Relaxed structures from a DFT study of interstitial He at the antiphase boundary on (110) in GaP (F-43m); after sliding sideways from the ideal structure

They can include metastable forms, forms that only their symmetry keeps from distorting, and reference structures, such as a clean host or a free molecule. Many lattices were held, and may come from another functional. Learned potentials proposed many of the starting structures, and made any amorphous part.

A periodic cell with the fault and a point defect at one site (108 Ga, 1 He and 108 P atoms), relaxed in r2SCAN:
217
Lattice="0 10.9329 0 -11.5961 0 0 0 0 34.8195" pbc="T T T"
P -7.737 4.306 0.939
P -3.87 4.305 0.938
P -0.007 4.304 0.938
P -7.737 9.77 0.929
P -3.872 9.772 0.939
P -0.006 9.771 0.939
Ga -9.67 2.941 0.956
Ga -5.804 2.942 0.955
Ga -1.939 2.939 0.955
Ga -9.67 8.405 0.955
Ga -5.804 8.406 0.955
Ga -1.939 8.406 0.957
Ga -7.736 0.214 2.841
Ga -3.871 0.209 2.86
Ga -0.004 0.209 2.86
P -9.669 1.577 2.901
P -5.803 1.576 2.9
P -1.937 1.574 2.901
Ga -7.735 5.671 2.865
Ga -3.868 5.671 2.861
Ga -0.006 5.671 2.86
P -9.67 7.035 2.898
P -5.801 7.036 2.898
P -1.937 7.041 2.902
P -7.735 9.766 4.742
Ga -9.669 2.955 4.843
Ga -5.801 2.954 4.842
Ga -1.937 2.957 4.839
P -7.734 4.314 4.787
P -3.868 4.316 4.785
P -0.005 4.316 4.784
Ga -9.675 8.418 4.833
Ga -5.795 8.418 4.832
Ga -1.936 8.434 4.833
P -3.871 9.789 4.784
P -0.002 9.788 4.784
Ga -7.732 0.039 6.749
Ga -3.868 0.091 6.8
Ga -0.001 0.09 6.8
P -9.671 1.508 6.764
P -5.794 1.508 6.763
P -1.934 1.505 6.759
Ga -7.733 5.556 6.796
Ga -3.857 5.565 6.79
Ga -0.013 5.564 6.79
P -9.668 6.97 6.757
P -5.798 6.971 6.756
P -1.934 6.989 6.751
Ga -7.732 4.024 8.65
Ga -3.836 4.033 8.64
Ga -0.031 4.032 8.641
Ga -7.731 9.447 8.638
Ga -11.594 9.476 8.646
Ga -3.867 9.477 8.645
He -7.733 1.249 8.717
P -9.711 2.627 8.687
P -5.752 2.627 8.686
P -1.933 2.589 8.685
P -9.669 8.045 8.688
P -5.792 8.046 8.688
P -1.932 8.061 8.685
Ga -9.674 1.143 10.616
Ga -5.784 1.143 10.616
Ga -1.931 1.138 10.608
Ga -9.666 6.601 10.611
Ga -5.791 6.601 10.61
Ga -1.93 6.612 10.611
P -7.728 5.249 10.666
P -3.857 5.247 10.665
P -0.004 5.246 10.665
P -7.729 10.693 10.676
P -3.861 10.709 10.662
P -0.001 10.708 10.663
P -1.93 2.518 12.546
P -9.663 7.984 12.548
P -5.792 7.984 12.547
P -1.93 7.99 12.549
P -9.662 2.522 12.551
P -5.793 2.522 12.551
Ga -7.727 3.887 12.584
Ga -3.859 3.887 12.585
Ga 0 3.887 12.586
Ga -7.727 9.343 12.592
Ga -11.593 9.354 12.587
Ga -3.862 9.354 12.586
Ga -9.659 1.153 14.492
Ga -5.795 1.153 14.493
Ga -1.93 1.153 14.491
P -11.594 5.254 14.508
P -7.727 5.254 14.507
P -3.861 5.254 14.508
Ga -9.66 6.617 14.491
Ga -5.793 6.618 14.491
Ga -1.93 6.62 14.491
P -11.592 10.722 14.508
P -7.727 10.72 14.509
P -3.863 10.721 14.508
P -9.66 2.52 16.433
P -5.795 2.519 16.433
P -1.929 2.519 16.432
Ga -11.593 3.887 16.431
Ga -7.727 3.887 16.432
Ga -3.861 3.886 16.431
P -9.66 7.986 16.431
P -5.795 7.985 16.432
P -1.929 7.986 16.432
Ga -11.592 9.354 16.431
Ga -7.727 9.353 16.432
Ga -3.862 9.353 16.431
Ga -9.66 1.153 18.373
Ga -5.796 1.153 18.374
Ga -1.931 1.152 18.372
P -11.594 5.254 18.355
P -7.728 5.254 18.356
P -3.864 5.254 18.355
Ga -9.661 6.619 18.372
Ga -5.796 6.619 18.373
Ga -1.931 6.619 18.372
P -11.593 10.721 18.355
P -7.728 10.72 18.356
P -3.864 10.72 18.356
P -9.663 2.519 20.317
P -5.797 2.519 20.318
P -1.932 2.519 20.316
Ga -7.73 3.885 20.277
Ga -3.864 3.885 20.277
Ga 0.001 3.886 20.276
P -9.663 7.986 20.316
P -5.797 7.985 20.317
P -1.932 7.986 20.316
Ga -7.73 9.351 20.277
Ga -3.865 9.351 20.277
Ga 0.001 9.352 20.276
P -7.732 5.242 22.199
P -3.866 5.243 22.198
P -0.001 5.242 22.198
P -7.732 10.709 22.198
P -3.866 10.709 22.199
P -0.001 10.709 22.198
Ga -9.664 1.136 22.252
Ga -5.799 1.135 22.253
Ga -1.933 1.136 22.252
Ga -9.664 6.602 22.252
Ga -5.799 6.601 22.253
Ga -1.933 6.603 22.252
P -9.667 2.588 24.171
P -5.8 2.588 24.17
P -1.935 2.588 24.171
Ga -7.734 4.005 24.21
Ga -3.867 4.006 24.21
Ga -0.002 4.007 24.211
P -9.667 8.054 24.171
P -5.801 8.054 24.17
P -1.935 8.055 24.171
Ga -7.734 9.472 24.21
Ga -3.868 9.472 24.21
Ga -0.002 9.473 24.211
Ga -7.736 0.085 26.054
Ga -3.87 0.084 26.055
Ga -0.004 0.084 26.057
P -9.667 1.503 26.096
P -5.802 1.502 26.095
P -1.937 1.502 26.095
Ga -7.735 5.551 26.055
Ga -3.869 5.551 26.055
Ga -0.004 5.551 26.057
P -9.667 6.969 26.096
P -5.802 6.968 26.095
P -1.937 6.969 26.095
Ga -9.668 2.956 28.015
Ga -5.803 2.955 28.012
Ga -1.939 2.955 28.013
Ga -9.668 8.422 28.014
Ga -5.803 8.421 28.012
Ga -1.939 8.421 28.014
P -7.736 4.315 28.067
P -3.871 4.315 28.067
P -0.006 4.314 28.068
P -7.736 9.781 28.066
P -3.871 9.781 28.068
P -0.006 9.78 28.068
P -9.669 1.572 29.95
P -5.804 1.573 29.949
P -1.939 1.572 29.949
P -9.67 7.038 29.949
P -5.804 7.038 29.948
P -1.939 7.038 29.95
Ga -7.736 0.206 29.986
Ga -3.872 0.207 29.989
Ga -0.006 0.205 29.989
Ga -7.737 5.672 29.989
Ga -3.871 5.673 29.989
Ga -0.006 5.671 29.989
Ga -9.67 2.939 31.894
Ga -5.804 2.939 31.893
Ga -1.939 2.939 31.893
P -7.737 4.304 31.911
P -3.871 4.304 31.91
P -0.007 4.304 31.911
Ga -9.67 8.405 31.893
Ga -5.804 8.405 31.892
Ga -1.939 8.406 31.893
P -7.737 9.77 31.906
P -3.872 9.771 31.91
P -0.006 9.77 31.911
Ga -7.737 0.206 33.827
Ga -3.872 0.205 33.834
Ga -0.006 0.205 33.834
P -9.67 1.573 33.835
P -5.805 1.573 33.834
P -1.939 1.572 33.834
Ga -7.737 5.673 33.834
Ga -3.871 5.672 33.834
Ga -0.007 5.672 33.834
P -9.67 7.039 33.834
P -5.805 7.039 33.833
P -1.939 7.04 33.835

A periodic cell with the fault and a point defect at one site (108 Ga, 1 He and 108 P atoms), relaxed in r2SCAN:
217
Lattice="0 10.9329 0 -11.5961 0 0 0 0 34.8195" pbc="T T T"
P -7.734 4.305 0.944
P -3.869 4.305 0.943
P -0.004 4.305 0.944
P -7.734 9.772 0.943
P -3.87 9.772 0.943
P -0.004 9.771 0.943
Ga -9.667 2.94 0.961
Ga -5.802 2.94 0.96
Ga -1.937 2.94 0.961
Ga -9.667 8.406 0.961
Ga -5.802 8.406 0.96
Ga -1.937 8.406 0.961
Ga -7.734 0.207 2.865
Ga -3.869 0.206 2.865
Ga -0.004 0.207 2.864
P -9.667 1.573 2.905
P -5.802 1.573 2.904
P -1.937 1.572 2.905
Ga -7.734 5.674 2.865
Ga -3.869 5.673 2.865
Ga -0.004 5.673 2.865
P -9.667 7.04 2.905
P -5.802 7.039 2.904
P -1.937 7.039 2.904
Ga -9.668 2.957 4.841
Ga -5.802 2.956 4.839
Ga -1.937 2.956 4.84
P -7.735 4.316 4.787
P -3.869 4.315 4.787
P -0.004 4.315 4.786
Ga -9.668 8.423 4.841
Ga -5.802 8.423 4.84
Ga -1.937 8.422 4.84
P -7.735 9.782 4.787
P -3.87 9.782 4.787
P -0.004 9.782 4.787
Ga -7.735 0.086 6.799
Ga -3.87 0.086 6.798
Ga -0.004 0.085 6.799
P -9.667 1.503 6.758
P -5.802 1.504 6.758
P -1.936 1.503 6.758
Ga -7.735 5.553 6.799
Ga -3.87 5.552 6.798
Ga -0.004 5.552 6.799
P -9.667 6.97 6.759
P -5.802 6.97 6.758
P -1.936 6.97 6.759
Ga -7.734 4.007 8.643
Ga -3.867 4.007 8.643
Ga -0.002 4.007 8.644
Ga -7.733 9.474 8.643
Ga -3.868 9.474 8.643
Ga -0.002 9.473 8.644
P -9.666 2.589 8.683
P -5.8 2.59 8.683
P -1.935 2.589 8.683
P -9.666 8.056 8.683
P -5.801 8.056 8.682
P -1.935 8.056 8.683
Ga -9.664 1.137 10.601
Ga -5.799 1.138 10.601
Ga -1.933 1.137 10.601
Ga -9.664 6.604 10.602
Ga -5.799 6.604 10.601
Ga -1.934 6.604 10.601
P -7.731 5.245 10.654
P -3.866 5.245 10.654
P -0.001 5.246 10.654
P -7.731 10.711 10.654
P -3.866 10.712 10.654
P -0.001 10.711 10.656
P -9.663 2.522 12.536
P -5.797 2.522 12.536
P -1.932 2.522 12.535
P -9.663 7.988 12.537
P -5.797 7.988 12.536
P -1.932 7.988 12.537
Ga -7.73 3.887 12.576
Ga -3.865 3.888 12.575
Ga 0.001 3.888 12.575
Ga -7.729 9.354 12.576
Ga -3.865 9.354 12.575
Ga 0.001 9.354 12.578
Ga -9.661 1.155 14.479
Ga -5.796 1.156 14.481
Ga -1.931 1.155 14.479
P -11.594 5.257 14.495
P -7.728 5.256 14.498
P -3.863 5.256 14.498
Ga -9.66 6.622 14.481
Ga -5.796 6.621 14.481
Ga -1.932 6.622 14.481
P -11.594 10.723 14.499
P -7.728 10.724 14.497
P -3.864 10.724 14.496
P -9.66 2.52 16.42
P -5.795 2.521 16.423
P -1.929 2.52 16.42
Ga -11.593 3.887 16.416
Ga -7.728 3.888 16.421
Ga -3.861 3.888 16.421
P -9.659 7.991 16.421
P -5.794 7.987 16.421
P -1.93 7.991 16.421
Ga -11.593 9.358 16.425
Ga -7.726 9.356 16.42
Ga -3.863 9.356 16.42
P -11.592 5.269 18.33
P -7.726 5.254 18.346
P -3.862 5.254 18.346
P -7.725 10.72 18.346
P -3.863 10.72 18.346
Ga -9.656 1.154 18.362
Ga -5.794 1.155 18.365
Ga -1.931 1.154 18.362
Ga -9.653 6.625 18.361
Ga -5.794 6.618 18.361
Ga -1.935 6.625 18.361
P -11.592 10.723 18.35
Ga -11.592 3.91 20.243
P -9.652 2.518 20.303
P -5.793 2.521 20.311
P -1.935 2.517 20.302
Ga -7.727 3.886 20.269
Ga -3.86 3.886 20.269
P -9.657 7.987 20.308
P -5.794 7.977 20.309
P -1.931 7.986 20.309
Ga -11.592 9.349 20.271
Ga -7.722 9.346 20.264
Ga -3.865 9.346 20.263
Ga -9.625 1.108 22.247
Ga -5.794 1.142 22.249
Ga -1.964 1.108 22.247
P -7.729 5.241 22.195
P -3.858 5.242 22.196
P -11.591 5.26 22.198
Ga -1.929 6.609 22.25
P -11.593 10.697 22.195
P -7.706 10.691 22.196
P -3.882 10.691 22.195
He -11.595 2.528 22.267
Ga -9.657 6.611 22.25
Ga -5.794 6.597 22.25
P -9.654 2.589 24.18
P -5.795 2.591 24.17
P -1.936 2.589 24.18
Ga -11.593 4.039 24.243
Ga -7.728 4.008 24.212
Ga -3.862 4.007 24.212
P -5.794 8.049 24.174
P -9.659 8.059 24.174
P -1.931 8.058 24.174
Ga -11.593 9.474 24.211
Ga -7.722 9.47 24.218
Ga -3.866 9.47 24.217
Ga -11.595 0.089 26.058
Ga -7.728 0.088 26.059
Ga -3.864 0.088 26.059
P -9.66 1.505 26.103
P -5.796 1.506 26.096
P -1.933 1.505 26.103
Ga -11.595 5.575 26.083
Ga -7.727 5.552 26.058
Ga -3.865 5.552 26.057
P -9.656 6.977 26.101
P -5.796 6.969 26.101
P -1.937 6.977 26.101
Ga -9.662 2.957 28.02
Ga -5.798 2.958 28.015
Ga -1.934 2.957 28.02
Ga -9.662 8.428 28.02
Ga -5.798 8.424 28.018
Ga -1.935 8.428 28.02
P -7.731 4.317 28.071
P -3.866 4.317 28.071
P 0 4.316 28.078
P -7.729 9.786 28.072
P -3.868 9.785 28.072
P 0 9.784 28.07
Ga -7.731 0.209 29.993
Ga -3.867 0.209 29.993
Ga -0.001 0.208 29.993
P -9.665 1.574 29.956
P -5.799 1.576 29.953
P -1.934 1.574 29.956
Ga -7.732 5.674 29.992
Ga -3.867 5.674 29.992
Ga -0.001 5.675 29.998
P -9.665 7.041 29.954
P -5.799 7.041 29.953
P -1.934 7.041 29.954
Ga -9.665 2.941 31.899
Ga -5.8 2.941 31.897
Ga -1.935 2.941 31.9
P -7.733 4.306 31.914
P -3.867 4.306 31.915
P -0.002 4.305 31.918
Ga -9.665 8.407 31.898
Ga -5.8 8.406 31.898
Ga -1.935 8.407 31.898
P -7.732 9.772 31.915
P -3.868 9.773 31.914
P -0.002 9.772 31.914
Ga -7.734 0.206 33.839
Ga -3.868 0.207 33.839
Ga -0.002 0.205 33.839
P -9.666 1.574 33.84
P -5.801 1.574 33.838
P -1.935 1.573 33.84
Ga -7.734 5.673 33.839
Ga -3.868 5.673 33.839
Ga -0.002 5.673 33.841
P -9.666 7.04 33.839
P -5.801 7.04 33.839
P -1.935 7.04 33.839

A periodic cell with the fault and a point defect at one site (108 Ga, 1 He and 108 P atoms), relaxed in r2SCAN:
217
Lattice="0 10.9329 0 -11.5961 0 0 0 0 34.8195" pbc="T T T"
P -7.736 4.307 0.939
P -3.871 4.307 0.939
P -0.005 4.306 0.939
P -7.736 9.773 0.939
P -3.871 9.773 0.94
P -0.005 9.773 0.94
Ga -9.668 2.942 0.956
Ga -5.803 2.941 0.956
Ga -1.938 2.942 0.957
Ga -9.668 8.408 0.957
Ga -5.803 8.408 0.956
Ga -1.938 8.408 0.957
Ga -7.735 0.21 2.86
Ga -3.87 0.209 2.861
Ga -0.005 0.209 2.86
P -9.669 1.575 2.899
P -5.803 1.576 2.9
P -1.938 1.576 2.901
Ga -7.736 5.676 2.86
Ga -3.87 5.676 2.861
Ga -0.005 5.675 2.86
P -9.669 7.042 2.901
P -5.803 7.042 2.9
P -1.938 7.042 2.901
Ga -9.668 2.96 4.833
Ga -5.803 2.96 4.835
Ga -1.937 2.96 4.836
P -7.736 4.32 4.781
P -3.87 4.319 4.782
P -0.005 4.319 4.782
Ga -9.668 8.427 4.836
Ga -5.802 8.426 4.835
Ga -1.938 8.426 4.836
P -7.735 9.786 4.782
P -3.87 9.786 4.783
P -0.005 9.786 4.782
P -9.667 1.508 6.749
Ga -7.735 0.091 6.794
Ga -3.869 0.093 6.794
Ga -0.004 0.09 6.795
P -5.802 1.51 6.755
P -1.935 1.509 6.755
Ga -7.735 5.557 6.793
Ga -3.869 5.556 6.793
Ga -0.003 5.556 6.794
P -9.667 6.975 6.755
P -5.801 6.974 6.753
P -1.936 6.973 6.754
Ga -7.734 4.014 8.638
Ga -3.867 4.014 8.64
Ga -0.001 4.012 8.639
Ga -7.73 9.475 8.637
Ga -3.867 9.48 8.638
Ga -0.005 9.475 8.638
P -9.665 2.592 8.673
P -5.801 2.597 8.679
P -1.934 2.597 8.679
P -9.665 8.061 8.68
P -5.798 8.061 8.677
P -1.937 8.06 8.677
Ga -9.663 1.125 10.576
Ga -5.799 1.145 10.596
Ga -1.934 1.145 10.598
P -7.729 5.253 10.649
P -0.002 5.254 10.649
Ga -9.663 6.611 10.601
Ga -5.796 6.613 10.598
Ga -1.936 6.612 10.599
P -7.726 10.71 10.648
P -3.866 10.721 10.648
P -0.005 10.712 10.648
P -3.866 5.25 10.653
P -9.662 2.502 12.497
P -5.794 2.526 12.535
P -1.934 2.527 12.536
P -9.663 7.998 12.536
P -5.791 8.001 12.532
P -1.937 8.002 12.533
Ga -7.721 3.896 12.568
Ga -3.864 3.896 12.577
Ga -0.007 3.897 12.568
Ga -7.728 9.36 12.576
Ga -3.865 9.371 12.572
Ga -0.001 9.362 12.575
Ga -9.66 1.15 14.485
Ga -5.796 1.164 14.485
Ga -1.93 1.164 14.485
He -9.664 3.886 14.489
P -7.692 5.29 14.501
P -3.864 5.263 14.502
P -0.037 5.291 14.501
Ga -9.662 6.639 14.485
Ga -5.777 6.648 14.485
Ga -1.953 6.649 14.485
P -7.725 10.725 14.502
P -3.863 10.732 14.501
P 0 10.726 14.502
P -5.792 2.526 16.43
P -1.931 2.526 16.43
Ga -7.721 3.895 16.436
Ga -3.862 3.896 16.428
Ga -0.002 3.896 16.435
P -9.661 7.998 16.43
P -5.79 8.001 16.433
P -1.935 8.002 16.433
Ga -7.726 9.362 16.43
Ga -3.863 9.373 16.433
Ga 0.001 9.363 16.43
P -9.66 2.497 16.47
Ga -9.659 1.142 18.4
Ga -5.795 1.162 18.374
Ga -1.929 1.162 18.374
P -11.594 5.263 18.357
P -7.725 5.263 18.358
P -3.862 5.261 18.354
Ga -9.659 6.627 18.37
Ga -5.793 6.629 18.372
Ga -1.932 6.628 18.371
P -7.722 10.721 18.362
P -3.862 10.732 18.36
P -0.001 10.722 18.361
P -9.66 2.526 20.328
P -5.795 2.527 20.319
P -1.929 2.527 20.318
Ga -11.592 3.892 20.279
Ga -7.727 3.893 20.28
Ga -3.862 3.892 20.276
P -9.659 7.99 20.318
P -5.791 7.989 20.32
P -1.932 7.989 20.319
Ga -7.724 9.353 20.281
Ga -3.862 9.359 20.279
Ga 0.001 9.353 20.28
P -11.593 5.248 22.201
P -7.727 5.248 22.202
P -3.862 5.246 22.201
P -11.593 10.714 22.2
P -7.727 10.713 22.201
P -3.862 10.715 22.201
Ga -9.661 1.14 22.259
Ga -5.795 1.141 22.253
Ga -1.929 1.141 22.253
Ga -9.66 6.608 22.254
Ga -5.793 6.605 22.255
Ga -1.93 6.606 22.255
P -9.662 2.592 24.176
P -5.796 2.592 24.172
P -1.93 2.592 24.173
Ga -11.594 4.011 24.213
Ga -7.729 4.009 24.213
Ga -3.863 4.008 24.212
P -9.662 8.059 24.173
P -5.796 8.059 24.172
P -1.93 8.059 24.172
Ga -11.594 9.477 24.212
Ga -7.729 9.476 24.212
Ga -3.863 9.476 24.212
Ga -11.595 0.089 26.059
Ga -7.73 0.088 26.057
Ga -3.864 0.089 26.057
P -9.662 1.506 26.1
P -5.797 1.506 26.096
P -1.931 1.506 26.097
Ga -11.595 5.555 26.058
Ga -7.731 5.556 26.056
Ga -3.864 5.555 26.056
P -9.662 6.974 26.097
P -5.797 6.972 26.096
P -1.932 6.973 26.097
Ga -9.664 2.958 28.017
Ga -5.799 2.958 28.013
Ga -1.933 2.958 28.015
Ga -9.664 8.425 28.016
Ga -5.799 8.425 28.014
Ga -1.934 8.424 28.015
P -7.732 4.318 28.068
P -3.866 4.317 28.068
P -0.001 4.317 28.069
P -7.731 9.784 28.068
P -3.866 9.784 28.068
P -0.001 9.783 28.069
P -5.8 1.575 29.949
P -5.8 7.041 29.95
Ga -7.732 0.208 29.99
Ga -3.867 0.209 29.989
Ga -0.002 0.208 29.991
P -9.665 1.574 29.951
P -1.934 1.574 29.951
Ga -7.732 5.674 29.99
Ga -3.867 5.675 29.989
Ga -0.002 5.675 29.99
P -9.665 7.04 29.951
P -1.935 7.041 29.951
Ga -9.666 2.941 31.894
Ga -5.8 2.94 31.894
Ga -1.936 2.941 31.895
P -7.733 4.306 31.911
P -3.868 4.306 31.911
P -0.003 4.306 31.912
Ga -9.666 8.407 31.895
Ga -5.8 8.407 31.894
Ga -1.937 8.407 31.895
P -7.733 9.772 31.911
P -3.869 9.773 31.911
P -0.003 9.772 31.912
Ga -7.735 0.207 33.834
Ga -3.869 0.207 33.835
Ga -0.004 0.207 33.835
P -9.668 1.575 33.835
P -5.802 1.575 33.835
P -1.937 1.574 33.836
Ga -7.735 5.674 33.834
Ga -3.869 5.674 33.835
Ga -0.004 5.673 33.835
P -9.668 7.041 33.835
P -5.802 7.041 33.835
P -1.937 7.041 33.835

A periodic cell with the fault and a point defect at one site (108 Ga, 1 He and 108 P atoms), relaxed in r2SCAN:
217
Lattice="0 10.9329 0 -11.5961 0 0 0 0 34.8195" pbc="T T T"
P -11.593 4.306 0.945
P -7.727 4.308 0.945
P -3.862 4.308 0.944
P -11.593 9.773 0.944
P -7.727 9.774 0.945
P -3.862 9.774 0.945
Ga -9.659 2.942 0.961
Ga -5.795 2.942 0.961
Ga -1.93 2.942 0.961
Ga -9.659 8.409 0.961
Ga -5.795 8.408 0.962
Ga -1.93 8.408 0.96
Ga -11.595 0.209 2.865
Ga -7.728 0.209 2.867
Ga -3.863 0.211 2.865
P -9.661 1.575 2.906
P -5.797 1.576 2.906
P -1.931 1.576 2.906
Ga -11.595 5.676 2.866
Ga -7.729 5.676 2.867
Ga -3.863 5.677 2.865
P -9.662 7.042 2.906
P -5.796 7.043 2.906
P -1.931 7.042 2.905
Ga -9.661 2.959 4.842
Ga -5.794 2.961 4.841
Ga -1.931 2.96 4.841
P -11.594 4.319 4.788
P -7.728 4.319 4.789
P -3.863 4.321 4.788
Ga -9.662 8.426 4.842
Ga -5.794 8.427 4.841
Ga -1.931 8.426 4.841
P -11.594 9.786 4.787
P -7.728 9.785 4.789
P -3.863 9.787 4.788
Ga -11.594 0.089 6.8
Ga -7.728 0.09 6.801
Ga -3.862 0.091 6.8
P -9.662 1.507 6.76
P -5.796 1.508 6.76
P -1.93 1.508 6.76
Ga -11.594 5.555 6.799
Ga -7.728 5.556 6.801
Ga -3.863 5.558 6.8
P -9.662 6.973 6.76
P -5.796 6.975 6.76
P -1.93 6.975 6.76
Ga -11.594 4.011 8.646
Ga -7.729 4.011 8.645
Ga -3.863 4.012 8.644
Ga -11.594 9.478 8.646
Ga -7.729 9.478 8.646
Ga -3.863 9.478 8.644
P -9.662 2.593 8.684
P -5.796 2.594 8.684
P -1.931 2.594 8.685
P -9.662 8.06 8.684
P -5.796 8.061 8.684
P -1.931 8.06 8.685
Ga -9.663 1.143 10.604
Ga -5.798 1.142 10.602
Ga -1.934 1.142 10.604
Ga -9.662 6.609 10.602
Ga -5.799 6.608 10.603
Ga -1.933 6.608 10.604
P -7.731 5.248 10.656
P -3.866 5.249 10.656
P 0 5.25 10.657
P -7.731 10.716 10.656
P -3.866 10.716 10.655
P 0 10.717 10.656
P -9.664 2.527 12.539
P -5.799 2.526 12.538
P -1.934 2.527 12.538
P -9.664 7.994 12.535
P -5.799 7.992 12.538
P -1.933 7.994 12.538
Ga -7.731 3.892 12.578
Ga -3.867 3.893 12.578
Ga -0.001 3.894 12.579
Ga -7.731 9.359 12.578
Ga -3.867 9.359 12.577
Ga -0.001 9.36 12.578
Ga -9.665 1.16 14.484
Ga -5.799 1.16 14.483
Ga -1.935 1.161 14.483
P -7.733 5.261 14.499
P -3.867 5.263 14.499
P -0.002 5.263 14.5
Ga -9.665 6.628 14.478
Ga -5.8 6.627 14.483
Ga -1.935 6.628 14.483
P -7.732 10.728 14.499
P -3.867 10.728 14.498
P -0.002 10.729 14.499
P -9.667 2.527 16.425
P -5.801 2.528 16.422
P -1.936 2.529 16.422
Ga -7.735 3.893 16.423
Ga -3.869 3.896 16.423
Ga -0.002 3.895 16.423
P -9.668 7.995 16.417
P -5.802 7.993 16.424
P -1.936 7.994 16.424
Ga -7.734 9.361 16.424
Ga -3.869 9.361 16.423
Ga -0.004 9.363 16.423
P -7.736 5.259 18.348
P -3.871 5.261 18.349
P -0.005 5.26 18.348
P -7.735 10.733 18.346
P -3.87 10.728 18.346
P -0.006 10.734 18.345
Ga -9.668 1.165 18.37
Ga -5.801 1.162 18.363
Ga -1.94 1.163 18.363
Ga -9.668 6.624 18.352
Ga -5.804 6.626 18.365
Ga -1.938 6.625 18.365
P -9.668 2.529 20.316
P -5.801 2.524 20.311
P -1.938 2.526 20.31
Ga -7.732 3.894 20.274
Ga -3.87 3.893 20.272
Ga -0.006 3.895 20.276
P -9.668 8.011 20.28
P -5.803 7.992 20.308
P -1.937 7.992 20.308
Ga -7.73 9.367 20.266
Ga -3.87 9.353 20.263
Ga -0.011 9.368 20.266
Ga -5.798 1.129 22.239
Ga -1.944 1.131 22.238
P -3.87 5.249 22.196
P -7.731 5.251 22.193
P -0.01 5.252 22.194
Ga -9.668 6.64 22.2
Ga -5.803 6.608 22.245
Ga -1.937 6.608 22.244
P -7.737 10.715 22.195
P -3.87 10.701 22.188
P -0.005 10.716 22.194
Ga -9.669 1.147 22.256
P -9.667 2.595 24.178
P -5.776 2.567 24.165
P -1.962 2.568 24.165
Ga -7.679 3.985 24.214
Ga -3.87 4.013 24.209
Ga -0.058 3.986 24.214
He -9.665 5.338 24.182
P -9.666 8.076 24.168
P -5.802 8.059 24.168
P -1.935 8.059 24.169
Ga -7.733 9.483 24.212
Ga -3.869 9.474 24.208
Ga -0.005 9.482 24.209
Ga -7.731 0.09 26.059
Ga -3.867 0.08 26.061
Ga -0.004 0.089 26.058
P -9.666 1.505 26.098
P -5.795 1.502 26.101
P -1.939 1.502 26.1
Ga -7.708 5.554 26.065
Ga -3.867 5.558 26.058
Ga -0.025 5.554 26.067
P -9.664 6.984 26.106
P -5.791 6.983 26.1
P -1.942 6.981 26.099
Ga -9.661 2.959 28.016
Ga -5.794 2.959 28.018
Ga -1.934 2.959 28.018
Ga -9.663 8.429 28.021
Ga -5.797 8.428 28.022
Ga -1.934 8.427 28.02
P -7.727 4.318 28.077
P -3.864 4.321 28.07
P -0.001 4.317 28.077
P -7.729 9.788 28.072
P -3.865 9.785 28.076
P -0.001 9.786 28.072
Ga -11.593 0.21 29.993
Ga -7.728 0.211 29.994
Ga -3.862 0.211 29.996
P -9.661 1.577 29.954
P -5.794 1.576 29.954
P -1.93 1.576 29.954
Ga -11.592 5.676 29.997
Ga -7.729 5.677 29.997
Ga -3.863 5.676 29.994
P -9.661 7.043 29.956
P -5.795 7.041 29.955
P -1.929 7.041 29.954
Ga -9.66 2.942 31.9
Ga -5.794 2.943 31.898
Ga -1.929 2.943 31.899
P -11.592 4.308 31.918
P -7.727 4.307 31.917
P -3.861 4.307 31.915
Ga -9.66 8.409 31.9
Ga -5.795 8.408 31.899
Ga -1.929 8.408 31.899
P -11.593 9.774 31.916
P -7.727 9.774 31.915
P -3.862 9.773 31.917
Ga -11.593 0.208 33.84
Ga -7.726 0.208 33.84
Ga -3.861 0.208 33.84
P -9.66 1.574 33.84
P -5.794 1.576 33.839
P -1.929 1.576 33.839
Ga -11.593 5.675 33.841
Ga -7.727 5.675 33.841
Ga -3.861 5.675 33.839
P -9.66 7.042 33.84
P -5.794 7.042 33.84
P -1.929 7.042 33.839
